Relaxed surfaces of LiCdGaS3 (Cm)

Miller indices refer to the conventional cell with roughly a = 13.2 Å, b = 3.9 Å, c = 5.7 Å, beta = 115.4°. A slab's termination, or an adsorbate's site, needn't be the most stable one. Unless it was free, the lattice is the bulk crystal's, which may come from another functional.

A (010) slab (6 Cd, 6 Ga, 6 Li and 18 S atoms), relaxed in r2SCAN:
36
Lattice="5.6918 0 0 0.0241 11.8118 0 0 0 24.0255" pbc="T T F"
S 4.317 6.011 6.906
S 4.425 9.676 6.93
S 4.053 1.833 7.239
Li 5.516 11.765 7.432
Cd 5.334 3.882 7.617
Ga 5.298 7.811 7.63
Li 2.887 5.89 8.924
Cd 2.882 9.88 8.911
Ga 2.782 1.856 9.076
S 1.622 3.844 9.126
S 1.417 0.076 9.152
S 1.284 7.777 9.163
S 4.265 6 10.93
S 4.434 9.734 10.966
S 4.102 1.864 11.07
Cd 5.684 3.927 11.111
Ga 5.6 7.791 11.096
Li 0.07 11.787 11.114
Ga 2.742 1.885 12.93
Li 2.904 5.881 12.911
Cd 2.851 9.833 12.914
S 1.268 7.77 12.956
S 1.407 0.094 13.095
S 1.576 3.828 13.06
S 4.118 1.871 14.862
S 4.275 5.982 14.874
Ga 5.64 7.762 14.949
S 4.48 9.75 14.9
Cd 0.024 3.974 15.115
Li 0.053 11.796 15.102
Ga 2.44 1.906 16.395
Cd 2.501 9.788 16.408
Li 2.658 5.859 16.594
S 1.219 7.739 16.787
S 1.459 0.105 17.119
S 1.567 3.77 17.095

A (51-2) slab (6 Cd, 6 Ga, 6 Li and 18 S atoms), relaxed in r2SCAN with the first 12 atoms held:
36
Lattice="6.8388 0 0 -0.202 9.5864 0 0 0 24.5045" pbc="T T F"
S 5.472 3.917 11.147
Cd 1.06 3.044 11.192
Ga 5.466 6.279 11.177
S 3.367 7.022 11.157
Li 3.252 9.392 11.235
S 1.134 0.521 11.38
S 4.657 0.564 13.135
S 6.56 7.046 13.125
Li 4.542 2.934 13.213
Cd 2.148 6.172 13.171
Ga 6.554 9.408 13.155
S 2.222 3.649 13.358
S 1.136 0.679 7.131
S 3.075 7.352 7.062
S 5.44 3.72 7.245
Li 0.889 3.013 7.485
Cd 5.097 6.115 7.641
Ga 2.839 9.412 7.736
S 4.41 0.824 9.229
Ga 4.397 3.201 9.151
S 2.274 3.912 9.166
Li 2.17 6.296 9.183
Cd 6.606 9.482 9.221
S 6.682 6.957 9.377
S 5.784 3.839 15.011
S 1.018 0.565 15.088
Ga 0.974 2.893 15.103
Cd 3.352 9.382 15.336
Li 5.624 6.184 15.394
S 3.273 6.807 15.36
Cd 4.401 2.717 16.705
Ga 1.713 5.888 16.665
S 2.012 3.66 17.036
Li 6.474 9.204 17.083
S -0.043 6.849 17.366
S 4.498 0.465 17.515

A (112) slab (6 Cd, 6 Ga, 6 Li and 18 S atoms), relaxed in r2SCAN with the first 12 atoms held:
36
Lattice="6.8287 0 0 0.1822 9.5868 0 0 0 24.5311" pbc="T T F"
S 4.567 3.845 11.152
Ga 4.607 6.206 11.206
Li 2.283 2.924 11.348
Cd 6.972 9.359 11.287
S 2.337 0.551 11.366
S 6.771 6.839 11.398
S 3.477 6.971 13.133
Ga 3.517 9.332 13.187
Cd 5.7 2.899 13.268
S 1.247 3.677 13.347
Li 1.193 6.051 13.329
S 5.499 0.378 13.379
S 2.22 0.438 7.162
S 6.883 7.265 7.194
S 4.789 3.787 7.291
Li 4.798 6.174 7.545
Cd 2.607 2.773 7.763
Ga 0.442 9.324 7.774
S 5.646 0.78 9.187
Ga 5.722 3.158 9.211
Cd 1.177 6.291 9.244
Li 3.54 9.342 9.307
S 1.057 3.759 9.423
S 3.586 6.982 9.375
S 2.175 0.475 15.086
Ga 2.233 2.815 15.169
S 4.4 3.512 15.332
Cd 4.585 6.018 15.331
S 6.941 6.869 15.324
Li 6.869 9.299 15.599
Ga 1.434 5.737 16.65
Cd 3.875 9.162 16.966
Li 5.76 2.6 17.136
S 1.218 3.567 17.091
S 3.263 6.712 17.403
S 5.792 0.383 17.642

A (11-2) slab (5 Cd, 5 Ga, 5 Li and 15 S atoms), relaxed in r2SCAN with the first 10 atoms held:
30
Lattice="6.8287 0 0 -2.2869 8.4446 0 0 0 24.7619" pbc="T T F"
S 4.46 5.754 10.773
Ga -1.239 7.827 10.825
S 1.14 3.752 11.688
Li 2.176 5.888 11.704
Cd 5.593 4.095 12.392
S 4.302 1.923 12.546
S 1.008 0.248 13.022
Ga 2.138 2.322 13.074
S 2.23 6.691 13.937
Li 5.552 0.383 13.953
S 3.484 6.252 7.118
Li 4.256 8.364 7.467
S -0.258 4.246 7.812
Cd 1.313 6.025 8.204
S 3.287 2.9 8.546
Ga 4.52 4.776 8.49
Li 1.067 2.974 9.358
S 0.01 0.863 9.54
Cd 4.376 1.277 10.01
S 0.928 7.453 10.299
Cd -0.157 6.995 14.564
S 5.361 4.862 14.826
S 2.057 3.178 15.317
Ga 3.19 5.257 15.364
Li -0.194 3.377 16.089
Cd 3.164 1.246 16.435
S 5.629 1.256 16.414
Ga 4.257 7.8 17.059
S -0.362 7.696 17.151
S 3.113 5.999 17.52
